Relaxed structures: Tc3Si on amorphous HfSiO4

The learned potential PET-MAD made the oxide and the electrode by melting and quenching. DFT then relaxed the atoms toward forces of 0.1 eV/Å.

A periodic stack of oxide and electrode (Hf19O76Si40Tc64), relaxed in r2SCAN:
199
Lattice="10.5 0 0 0 10.5 0 0 0 27.8849" pbc="T T T"
O 2.891 0.345 0.109
O 4.481 2.519 0.117
O 9.228 7.432 0.064
Hf 7.426 5.876 0.249
O 3.612 8.132 0.443
O 0.498 9.603 0.375
O 9.251 2.618 0.451
O 6.024 4.584 0.762
Si 4.761 3.68 1.189
O 3.312 4.539 1.373
O 8.478 10.272 1.354
Hf 10.444 6.604 1.652
O 6.67 7.149 1.705
O 2.037 6.548 1.911
Hf 6.893 9.109 1.913
O 8.784 5.531 2.043
Si 3.761 8.761 2.001
O 5.064 9.744 1.978
Si 0.811 9.756 1.971
Hf 8.968 1.622 2.072
O 2.362 9.504 2.281
O 0.696 4.461 2.396
Si 2.195 5.022 2.506
O 0.319 0.688 2.599
O 10.382 8.538 2.587
O 4.978 3.165 2.69
O 7.141 1.726 2.869
O 4.139 7.573 3.014
O 9.531 2.647 3.702
Si 6.269 2.862 3.653
O 7.683 8.408 3.693
O 7.172 4.258 3.751
Hf 6.815 6.35 3.763
O 0.123 6.466 3.812
Hf 9.544 4.694 3.906
O 2.779 5.04 4.026
Hf 9.575 8.05 4.602
Hf 0.551 1.575 4.673
O 2.522 8.853 4.754
O 2.493 1.62 4.914
O 8.452 6.211 4.885
Hf 3.484 7.031 4.879
O 5.372 6.387 4.99
O 10.185 10.105 5.017
O 5.63 2.402 5.063
O 0.638 3.88 5.141
Si 2.014 4.628 5.55
Hf 4.004 2.05 6.14
O 1.974 6.118 6.132
Si 2.967 9.398 6.188
O 3.166 3.837 6.323
O 4.112 0.025 6.425
O 10.47 1.4 6.522
O 3.765 8.038 6.633
O 9.854 8.329 6.576
Si 10.242 10.087 6.777
O 1.609 9.866 7.001
Si 5.667 5.886 8.296
Tc 0.544 2.381 8.355
Tc 5.035 10.437 8.384
Si 1.571 0.165 8.647
Si 9.967 4.594 8.597
Tc 1.706 5.765 8.564
Tc 3.74 7.352 8.569
Tc 6.61 8.396 8.559
Tc 9.732 7.89 8.739
Tc 3.713 4.314 8.88
Si 7.384 0.271 9.052
Tc 8.511 2.531 9.243
Tc 7.952 5.873 9.16
Tc 9.761 10.32 9.2
Tc 3.02 1.791 9.561
Si 1.494 7.943 9.746
Tc 5.669 1.886 9.984
Tc 3.759 9.3 9.995
Tc 6.252 4.333 10.164
Tc 1.374 3.974 10.42
Tc 5.408 7.221 10.467
Tc 10.375 6.112 10.622
Tc 8.042 8.119 10.575
Tc 0.125 1.782 10.701
Tc 3.002 6.181 10.956
Tc 6.129 9.842 11.044
Tc 8.931 3.926 11.114
Tc 1.699 10.184 11.054
Tc 3.968 3.604 11.259
Tc 8.132 1.204 11.536
Tc 10.239 8.627 11.514
Tc 7.618 5.924 11.836
Tc 4.203 0.947 11.949
Si 2.028 2.157 12.251
Tc 6.52 2.972 12.499
Tc 5.108 5.529 12.48
Tc 1.703 7.535 12.509
Si 6.342 7.911 12.63
Tc 4.017 8.706 12.662
Tc 8.233 9.459 12.94
Tc 10.399 0.34 13.058
Tc 10.203 2.999 13.057
Tc 2.187 4.665 13.143
Tc 9.893 5.97 13.084
Si 6.178 0.459 13.503
Si 2.273 10.393 13.517
Tc 4.148 2.887 13.779
Tc 8.147 4.239 14.009
Si 3.598 6.594 14.132
Tc 8.351 1.416 14.278
Tc 7.603 6.838 14.496
Tc 10.022 8.339 14.465
Si 1.183 6.476 14.655
Tc 1.603 2.152 14.804
Tc 4.21 0.253 14.916
Tc 5.564 4.968 14.925
Tc 5.42 8.211 14.895
Tc 2.398 8.574 15.11
Tc 0.176 4.366 15.186
Tc 6.125 2.467 15.325
Tc 7.841 9.434 15.428
Tc 2.919 4.624 15.645
Tc 10.376 0.185 15.668
Si 3.681 2.389 16.136
Tc 9.155 2.67 16.308
Tc 7.801 4.758 16.462
Tc 4.095 6.786 16.579
Tc 9.121 7.158 16.752
Si 6.48 6.712 16.879
Si 0.745 8.678 16.92
Tc 2.071 0.561 17.025
Tc 1.368 6.35 16.97
Si 3.689 9.267 17.052
Tc 6.075 9.26 17.158
Tc 5.197 4.14 17.305
Tc 8.174 0.386 17.426
Tc 1.307 3.364 17.389
Tc 5.136 1.073 17.518
Si 9.96 4.958 17.582
Si 7.038 2.589 17.696
Si 0.031 1.501 18.106
Si 3.056 5.071 18.213
Si 7.885 8.361 18.444
Si 3.372 2.482 18.525
Tc 9.954 9.799 18.545
O 7.82 7.693 20.007
O 9.912 9.208 20.6
Hf 2.818 4.669 20.877
Si 8.857 8.086 21.166
O 4.46 5.553 21.309
O 1.235 1.201 21.551
Hf 9.982 0.445 21.676
O 9.647 6.868 21.816
O 3.067 3.046 21.941
O 1.389 5.547 21.882
O 8.755 1.942 21.996
O 7.008 3.983 22.2
O 8.152 9.013 22.348
O 9.668 4.347 22.541
Si 2.347 1.759 22.574
Si 10.476 5.749 22.629
Si 8.41 3.359 22.66
Hf 5.718 5.396 22.744
O 3.442 0.628 22.926
O 6.965 6.855 22.942
O 5.595 9.176 23.006
Si 6.967 8.419 23.298
O 10.249 10.256 23.503
O 1.572 2.105 23.982
Hf 4.804 0.071 24.131
O 6.171 1.442 24.124
O 4.51 6.138 24.189
O 0.08 6.188 24.203
O 8.138 3.171 24.323
O 5.507 3.953 24.706
O 2.81 4.22 24.71
Si 6.63 2.745 24.922
O 7.241 8.641 24.92
Si 0.055 10.04 25.038
Si 1.715 3.136 25.209
Si 4.186 4.933 25.166
O 1.631 10.029 25.373
O 0.268 3.72 25.573
O 9.982 8.579 25.69
O 4.809 8.915 25.819
O 4.068 0.828 25.894
O 9.656 0.501 26.069
Hf 10.424 6.591 26.105
Si 6.306 8.36 26.238
O 7.098 2.6 26.444
O 1.941 7.479 26.383
Hf 9.066 3.145 26.457
O 2.239 2.542 26.63
O 8.779 5.125 26.73
O 4.029 5.258 26.727
O 6.413 6.834 26.726
Hf 2.943 9.368 26.669
Si 3.439 1.612 27.171
Hf 9.158 9.507 27.417
O 7.027 9.199 27.482
O 0.8 5.748 27.77
Hf 2.76 6.321 27.794

A periodic stack of oxide and electrode (Hf19O76Si40Tc64), relaxed in r2SCAN:
199
Lattice="10.5 0 0 0 10.5 0 0 0 25.6931" pbc="T T T"
O 4.809 3.718 0.219
O 6.827 5.296 0.226
O 2.919 8.39 0.19
Si 6.434 3.731 0.327
Si 6.084 6.75 0.254
Si 2.538 9.98 0.254
Si 3.237 4.122 0.36
O 2.813 5.698 0.499
O 10.157 6.066 0.817
O 6.346 0.218 0.922
O 7.009 7.906 0.854
Si 9.979 10.351 0.9
O 3.619 0.334 1.108
O 1.143 10.302 1.093
Si 3.289 7.112 1.186
O 4.864 6.811 1.346
O 7.123 3.116 1.63
O 9.22 9.178 1.648
O 9.752 1.216 1.737
O 2.731 3.442 1.766
Si 5.02 0.419 1.919
O 10.489 3.409 2.265
Hf 7.349 9.192 2.277
Hf 10.277 5.374 2.635
O 2.602 7.473 2.587
Hf 8.589 2.627 2.82
Hf 1.007 1.518 2.884
O 5.004 1.721 2.853
O 5.202 9.614 2.89
Si 2.768 3.972 3.317
O 7.81 0.546 3.352
O 1.698 5.192 3.5
O 8.659 4.539 3.62
O 9.773 7.027 3.661
O 4.219 4.253 3.949
O 1.133 10.408 3.918
O 2.414 2.545 4.055
O 7.045 8.345 4.077
O 10.152 2.039 4.331
Hf 2.576 6.975 4.539
O 4.585 7.076 4.582
Hf 4.502 2.115 4.731
O 7.539 2.603 4.711
Si 7.51 0.969 4.891
Hf 4.921 9.213 4.956
O 3.568 0.356 5.115
O 6.016 0.557 5.311
Si 9.987 7.109 5.252
O 0.884 7.922 5.402
O 6.943 6.013 5.474
Si 7.259 7.613 5.502
Hf 8.292 4.389 5.688
O 9.899 5.595 5.826
Hf 1.776 9.98 5.757
O 8.751 0.556 5.889
Si 10.013 1.665 5.922
Hf 4.864 5.366 5.881
O 2.803 5.5 5.895
O 3.2 8.543 5.865
O 8.764 7.894 6.04
O 5.308 3.4 6.067
O 6.187 8.453 6.389
O 0.938 1.19 6.492
O 9.482 3.009 6.657
Tc 2.397 5.824 7.846
Tc 6.121 3.775 8.053
Si 8.17 2.469 8.209
Tc 2.61 8.484 8.172
Tc 5.752 8.19 8.44
Si 0.266 9.22 8.361
Tc 2.271 1.202 8.471
Tc 8.387 0.024 8.568
Tc 8.582 7.791 8.575
Si 3.411 3.313 8.72
Tc 4.511 6.138 8.719
Si 9.469 5.56 8.947
Tc 0.826 3.918 9.034
Si 7.018 5.884 9.123
Tc 4.429 10.035 9.286
Tc 10.23 1.28 9.515
Tc 6.212 1.538 9.601
Tc 0.738 7.011 9.684
Tc 8.361 3.797 10.179
Tc 1.794 10.107 10.219
Tc 5.177 4.033 10.342
Tc 7.008 9.033 10.381
Tc 2.759 5.049 10.456
Tc 9.628 9.204 10.544
Tc 3.086 7.669 10.601
Tc 3.998 1.617 10.858
Tc 1.59 2.429 11.035
Tc 8.105 0.865 11.056
Tc 8.694 6.747 11.085
Tc 0.218 4.942 11.248
Tc 5.455 7.046 11.245
Si 6.89 5.179 11.698
Si 9.771 2.524 11.781
Tc 4.491 9.689 11.787
Tc 6.464 2.697 12.073
Tc 0.59 7.663 12.32
Tc 0.237 0.321 12.361
Si 3.342 3.5 12.365
Si 2.269 9.458 12.48
Tc 8.379 9.131 12.731
Tc 2.215 5.62 12.884
Tc 6.224 0.358 12.954
Tc 8.716 4.272 12.998
Tc 4.989 5.029 13.344
Si 5.896 8.416 13.331
Tc 2.624 1.234 13.458
Tc 0.974 3.518 13.537
Tc 7.564 6.777 13.622
Tc 3.621 7.661 13.555
Si 10.202 5.834 13.725
Tc 8.409 1.592 13.813
Tc 4.755 2.374 13.958
Si 6.997 3.606 14.462
Si 9.698 10.11 14.468
Tc 1.542 9.448 14.739
Si 1.482 7.04 14.774
Tc 4.375 10.018 14.948
Tc 9.52 7.704 15.084
Tc 7.229 9.56 15.134
Tc 0.756 1.473 15.177
Tc 3.172 5.184 15.314
Tc 5.588 6.701 15.271
Tc 9.585 3.696 15.546
Tc 6.301 1.463 15.642
Tc 8.013 5.657 15.936
Tc 3.464 2.136 16.167
Tc 5.49 4.265 16.175
Tc 3.258 7.842 16.181
Si 8.907 1.456 16.268
Tc 0.318 5.615 16.312
Si 1.524 3.547 16.427
Tc 9.997 9.902 16.814
Tc 2.377 10.393 16.884
Si 1.109 8.144 17.131
Tc 5.525 8.601 17.097
Si 7.672 3.353 17.28
Si 7.932 8.681 17.312
Si 4.692 0.382 17.423
Si 4.189 6.049 17.518
Tc 7.153 0.393 17.681
Tc 0.847 1.467 17.747
Tc 6.556 6.603 17.774
Tc 9.524 7.066 17.768
Tc 3.445 3.86 18.073
Tc 5.491 2.523 18.151
O 8.534 3.807 18.847
Si 8.393 5.469 19.127
O 1.844 2.645 19.411
O 10.106 1.466 19.501
O 9.658 7.945 19.601
Hf 10.414 3.496 19.747
O 6.845 5.627 19.75
O 7.634 0.65 20.224
O 5.932 2.628 20.419
O 3.666 4.033 20.392
O 9.439 5.448 20.54
Si 9.132 1.093 20.736
Si 2.557 2.969 20.85
Hf 5.556 4.641 20.901
Si 9.944 7.052 20.852
Si 6.355 1.213 21.114
O 5.144 0.188 21.311
O 9.104 2.674 21.328
O 1.004 6.996 21.253
O 1.247 3.794 21.49
O 9.681 0.09 21.838
O 2.956 1.851 21.928
O 9.086 7.621 22.112
O 4.493 5.872 22.162
O 6.451 7.59 22.226
O 1.793 9.666 22.21
O 6.868 4.438 22.379
Hf 3.633 0.029 22.621
O 7.051 1.524 22.611
Hf 1.873 7.679 22.828
O 3.886 8.313 22.822
Si 5.064 7.157 22.935
Si 7.798 7.972 23.044
Hf 8.177 3.307 23.087
Hf 0.306 0.021 23.458
Hf 1.003 3.806 23.52
O 0.134 2.035 23.597
O 7.54 9.467 23.606
O 1.291 5.904 23.748
O 9.608 4.555 23.871
O 4.942 0.333 24.109
O 0.41 8.344 24.071
O 8.13 7.028 24.31
O 2.278 0.077 24.472
Hf 6.767 0.527 24.489
O 5.334 6.987 24.524
Hf 10.003 6.519 24.653
O 7.091 2.757 24.824
O 2.433 3.489 24.825
O 9.515 0.059 25.075

A periodic stack of oxide and electrode (Hf19O76Si40Tc64), relaxed in r2SCAN:
199
Lattice="10.5 0 0 0 10.5 0 0 0 26.786" pbc="T T T"
Si 2.433 7.39 0.006
O 6.705 1.468 0.145
O 4.573 0.195 0.261
O 9.481 8.469 0.313
O 9.747 0.863 0.507
Hf 6.479 3.526 0.45
O 5.735 7.181 0.473
O 2.465 8.831 0.829
O 6.834 9.482 0.866
O 4.717 4.666 1.039
Si 5.974 0.344 1.086
Hf 2.835 0.492 1.317
O 9.642 6.316 1.509
O 2.754 6.48 1.466
O 0.839 4.08 1.553
Si 6.245 8.142 1.641
O 3.274 2.312 1.825
Hf 2.757 4.229 1.841
Si 9.914 0.99 2.116
O 7.227 4.424 2.2
Hf 9.598 4.362 2.375
O 1.023 0.795 2.536
O 7.439 7.605 2.531
O 4.962 8.58 2.505
O 5.818 0.752 2.598
Hf 9.271 8.238 2.618
O 9.369 2.403 2.657
O 9.156 10.183 2.683
Hf 2.954 7.976 2.833
O 3.171 10.051 3.154
O 0.96 8.27 3.372
Si 6.463 4.8 3.649
O 5.402 6.053 3.619
O 2.774 4.471 3.784
O 10.285 5.175 4.038
O 5.724 3.451 4.131
Hf 5.301 10.203 4.256
Hf 2.019 0.676 4.448
O 3.443 7.345 4.62
O 9.291 8.275 4.618
O 7.584 5.278 4.696
O 1.538 2.466 4.924
Si 5.008 6.999 4.941
Si 0.354 8.404 4.928
O 3.903 0.935 5.112
O 5.736 8.437 5.087
Si 2.411 3.801 5.211
O 6.471 0.801 5.317
Si 0.145 5.607 5.542
O 0.961 9.821 5.521
Hf 5.488 2.424 5.8
O 0.786 7.101 5.756
O 3.712 3.521 6.135
O 1.378 4.699 6.112
O 5.363 6.135 6.283
O 9.392 5.52 6.565
Hf 7.296 5.481 6.691
O 6.883 3.564 6.798
Tc 0.915 0.268 7.527
Tc 3.951 3.631 8.282
Tc 9.9 6.608 8.324
Si 1.966 4.965 8.413
Si 5.064 1.261 8.504
Tc 4.263 6.255 8.487
Si 9.239 0.592 8.606
Si 3.178 8.683 8.696
Tc 5.615 8.926 8.811
Tc 0.307 9.035 8.787
Tc 6.781 3.204 8.855
Tc 8.287 8.723 8.87
Tc 2.828 0.561 8.992
Tc 6.908 6.629 9.401
Si 8.623 4.893 9.486
Tc 1.701 7.003 9.472
Tc 6.96 0.591 9.715
Si 2.254 2.955 9.671
Tc 8.848 2.53 10.06
Si 5.494 4.701 10.147
Tc 0.539 1.534 10.441
Tc 0.472 4.76 10.409
Tc 4.716 2.379 10.725
Tc 9.46 7.231 10.726
Tc 4.572 7.33 10.658
Tc 3.231 5.007 10.9
Tc 4.637 9.933 10.914
Tc 9.27 10.116 10.935
Tc 1.502 9.27 10.99
Tc 7.123 8.544 11.219
Si 2.698 0.711 11.502
Tc 7.09 3.411 11.892
Si 8.637 5.295 11.991
Tc 1.666 6.978 11.965
Tc 6.561 0.516 12.134
Tc 2.254 2.849 12.17
Tc 6.148 5.993 12.197
Si 8.803 1.633 12.374
Si 10.2 8.717 12.617
Tc 10.241 3.486 12.658
Si 3.197 9.004 12.839
Tc 0.541 0.63 13.033
Tc 4.37 1.225 13.214
Tc 4.596 3.827 13.171
Tc 3.859 6.547 13.231
Si 1.937 4.882 13.273
Tc 5.584 8.639 13.325
Tc 8.044 7.379 13.375
Tc 10.368 6.289 13.483
Tc 8.29 10.258 13.823
Tc 6.715 2.222 14.266
Tc 8.111 4.633 14.431
Tc 1.769 2.568 14.647
Tc 9.357 2.327 14.785
Tc 5.994 6.532 14.921
Tc 2.823 10.434 14.851
Si 1.659 7.047 15.007
Tc 10.331 8.772 14.97
Tc 5.7 10.223 15.215
Tc 0.421 4.574 15.29
Tc 3.354 4.975 15.327
Si 0.407 0.514 15.525
Si 5.829 4.181 15.498
Tc 3.848 8.097 15.49
Tc 7.724 8.442 15.612
Tc 4.242 2.33 15.677
Tc 8.242 0.533 16.216
Tc 10.03 7.041 16.657
Si 2.387 1.359 16.833
Tc 7.907 3.239 16.762
Si 6.105 1.395 17.013
Tc 7.403 5.756 16.997
Tc 1.528 9.118 16.967
Tc 10.428 2.24 17.187
Tc 2.035 3.807 17.202
Tc 5.832 8.226 17.198
Tc 4.701 5.918 17.276
Tc 1.946 6.216 17.28
Tc 4.155 10.305 17.333
Si 9.915 4.701 17.523
Tc 9.64 9.675 17.585
Tc 5.527 3.804 17.905
Si 8.181 7.793 18.093
Si 3.481 8.038 18.088
Tc 1.142 0.464 18.535
Si 4.079 1.125 19.374
O 4.706 2.725 19.57
O 2.498 1.246 20.111
O 3.681 8.677 20.637
O 5.003 0.621 20.732
O 7.512 2.744 21.239
O 2.229 6.321 21.245
O 4.892 6.395 21.367
Si 3.531 7.274 21.375
Hf 5.609 2.535 21.485
Hf 1.793 1.791 21.939
O 10.38 1.929 22.028
Hf 4.343 9.896 22.193
O 2.034 3.842 22.291
Si 1.657 5.398 22.465
O 7.244 5.725 22.531
O 8.442 10.394 22.514
O 3.857 2.039 22.59
O 6.1 9.079 22.597
O 2.196 10.368 22.621
Hf 8.527 1.863 22.679
O 5.115 4.228 22.729
Si 5.677 5.786 22.656
O 0.149 5.772 22.8
O 3.42 7.938 22.915
O 6.352 1.473 23.17
Si 7.577 9.254 23.251
O 8.459 7.933 23.482
Hf 8.871 5.989 23.641
O 2.682 5.652 23.793
Hf 3.656 3.457 24.029
O 8.726 3.834 23.992
O 5.127 6.54 24.011
O 1.978 1.931 24.181
Si 3.561 6.996 24.305
O 4.221 10.34 24.299
Hf 2.112 10.184 24.58
O 7.299 9.832 24.838
Hf 5.783 0.86 24.95
O 8.67 1.548 24.897
O 0.198 9.859 24.857
O 2.702 8.181 25.191
O 5.052 2.695 25.264
Si 9.085 3.062 25.379
O 9.095 6.202 25.606
Si 1.593 2.477 25.692
O 0.15 3.105 25.709
O 2.67 3.63 25.937
O 6.214 5.005 25.921
Hf 9.115 10.152 25.901
O 3.695 6.35 25.994
O 1.876 1 26.378
O 0.974 6.812 26.414
O 8.389 3.603 26.736
Si 5.101 5.828 26.726
Si 9.905 6.899 26.783

A periodic stack of oxide and electrode (Hf19O76Si40Tc64), relaxed in r2SCAN:
199
Lattice="10.5 0 0 0 10.5 0 0 0 26.9738" pbc="T T T"
O 3.781 9.953 0.011
O 9.158 3.414 0.06
Si 8.871 8.773 0.228
O 1.8 2.988 0.393
O 5.588 7.777 0.501
O 8.461 10.354 0.481
Hf 7.418 4.093 0.689
O 1.172 0.245 0.998
O 4.297 1.746 1.065
Hf 0.045 4.254 1.133
O 2.611 7.823 1.105
O 7.13 2.105 1.589
O 8.693 7.931 1.578
Si 7.595 0.529 1.65
Hf 4.712 8.935 1.779
Hf 2.163 1.66 1.899
O 8.725 4.989 1.939
O 5.676 4.266 2.008
O 6.167 10.331 2.019
O 0.623 6.105 2.219
Si 1.988 7.013 2.41
O 0.453 2.764 2.58
O 3.271 10.172 2.691
Hf 5.316 2.399 2.863
O 8.619 0.407 2.976
O 3.266 6.17 2.955
Hf 9.059 6.656 3.061
O 3.341 2.698 3.258
O 1.386 8.344 3.256
O 5.278 7.933 3.377
Hf 5.184 5.693 3.542
O 7.134 6.32 3.715
Si 2.171 9.678 3.796
O 1.447 0.692 3.926
O 8.627 8.411 4.205
Hf 10.18 1.965 4.303
Si 8.47 10.001 4.332
O 5.979 3.764 4.447
O 8.438 2.82 4.457
O 4.954 1.333 4.626
O 9.714 5.812 4.809
O 6.987 10.051 4.953
Hf 6.593 7.919 5.057
O 2.757 9.318 5.224
O 9.529 0.247 5.303
Hf 3.023 2.051 5.26
Si 7.233 3.334 5.421
O 5.061 6.452 5.435
O 2.106 6.445 5.498
O 0.854 2.81 5.657
O 3.257 3.851 5.808
Hf 3.507 7.687 6.118
Si 8.934 5.724 6.208
O 5.221 8.937 6.208
O 7.822 4.551 6.291
Hf 5.64 0.446 6.395
Hf 1.614 4.829 6.39
O 6.881 2.138 6.485
O 7.964 7.044 6.49
O 3.762 1.066 6.84
O 10.159 5.402 7.274
Tc 9.079 0.086 7.461
Tc 0.394 2.068 7.861
Si 0.904 10.168 8.034
Tc 7.424 7.446 8.44
Tc 7.333 2.172 8.716
Tc 3.571 5.491 8.697
Tc 2.416 8.319 8.653
Tc 2.931 0.795 8.788
Si 2.254 3.458 8.788
Si 5.455 3.914 8.894
Si 5.015 7.573 8.851
Tc 0.814 6.337 9.008
Tc 7.35 9.701 8.976
Tc 10.085 3.922 9.051
Tc 10.096 8.478 9.215
Si 5.415 0.914 9.38
Tc 9.523 0.712 9.802
Si 7.693 4.386 9.778
Tc 8.803 6.452 10.348
Tc 4.293 9.341 10.379
Tc 1.25 2.118 10.516
Tc 5.788 5.827 10.579
Tc 3.003 7.022 10.585
Tc 1.367 9.857 10.57
Si 1.041 4.738 10.836
Si 6.826 8.113 10.785
Tc 3.584 4.096 10.934
Tc 3.773 1.562 11.105
Tc 5.921 3.076 11.146
Tc 8.984 2.847 11.2
Tc 6.976 0.597 11.274
Tc 9.075 9.229 11.409
Tc 0.599 7.169 11.614
Si 10.271 1.076 12.217
Si 8.234 7.002 12.623
Tc 5.111 7.521 12.562
Tc 7.66 4.698 12.659
Si 4.622 10.299 12.668
Tc 2.709 5.799 12.834
Tc 2.865 8.496 12.842
Tc 2.17 0.629 12.892
Tc 1.466 3.37 12.897
Tc 10.265 5.225 12.893
Si 0.538 9.229 12.932
Si 7.302 2.334 12.977
Tc 5.114 4.901 13.027
Tc 6.852 9.105 13.038
Tc 4.24 2.624 13.536
Tc 9.464 2.625 14.18
Tc 9.359 8.19 14.331
Tc 6.017 0.947 14.365
Tc 10.414 0.454 14.621
Tc 6.608 6.533 14.581
Tc 1.239 6.7 14.573
Si 8.138 10.359 14.697
Tc 3.976 7.17 14.944
Tc 2.046 1.945 15.018
Tc 6.797 3.653 15.01
Tc 2.956 4.452 15.04
Tc 3.738 10.283 15.017
Tc 8.954 5.495 15.153
Tc 0.54 4.148 15.444
Tc 1.432 9.12 15.437
Tc 6.058 9.006 15.651
Si 5.104 5.026 16.026
Tc 4.435 2.337 16.182
Si 7.994 7.589 16.278
Tc 7.232 1.125 16.645
Si 8.738 3.193 16.674
Tc 10.458 7.136 16.757
Tc 9.28 9.749 16.809
Tc 0.196 1.442 16.914
Tc 2.583 6.451 17.023
Tc 3.604 8.769 17.111
Si 2.654 0.666 17.151
Tc 7.423 5.338 17.24
Si 5.13 0.223 17.312
Si 2.028 3.197 17.256
Tc 5.61 7.059 17.32
Si 6.286 3.226 17.537
Tc 10.334 4.804 17.617
Tc 1.111 9.203 17.764
Tc 3.721 4.626 17.965
Tc 6.966 9.014 18.1
Tc 8.843 7.527 18.496
O 0.379 4.844 19.888
O 7.106 9.61 20.208
O 3.05 3.779 20.26
O 8.457 3.988 20.411
O 8.669 6.658 20.401
Si 9.438 5.232 20.63
Si 1.721 4.535 20.84
O 5.132 0.838 20.888
Si 6.661 0.357 21.137
O 7.66 1.628 21.109
O 5.935 3.65 21.086
Hf 4.372 2.598 21.423
Si 7.465 3.208 21.403
O 2.118 5.961 21.468
Hf 7.618 8.069 21.498
O 1.134 3.562 22.02
O 9.812 5.347 22.176
O 6.008 7.246 22.227
O 2.05 8.437 22.334
O 2.45 1.458 22.627
O 6.974 10.072 22.591
Si 2.146 6.895 22.784
O 7.828 3.563 22.949
O 8.972 7.74 22.923
O 3.519 3.67 23.086
O 5.463 2.022 23.244
Si 2.03 2.94 23.194
Hf 2.531 10.048 23.323
Si 9.726 6.381 23.406
O 3.631 6.635 23.473
Si 5.256 6.697 23.553
O 4.38 9.724 23.718
O 5.914 5.153 23.787
O 0.832 6.587 23.758
Hf 5.863 0.314 24.156
Si 7.455 4.508 24.213
O 8.665 5.576 24.421
O 1.471 3.123 24.68
Hf 4.806 3.435 24.721
O 5.732 7.454 24.881
O 1.74 9.867 24.994
O 4.066 1.671 25.39
O 6.814 3.525 25.387
O 3.497 4.388 25.807
Si 1.954 3.952 26.046
O 6.066 0.464 26.146
O 7.822 8.237 26.074
Si 6.541 7.269 26.303
O 0.928 5.097 26.482
O 6.96 5.753 26.632
Si 4.568 0.832 26.709
O 10.363 8.593 26.658
Hf 1.684 9.261 26.893
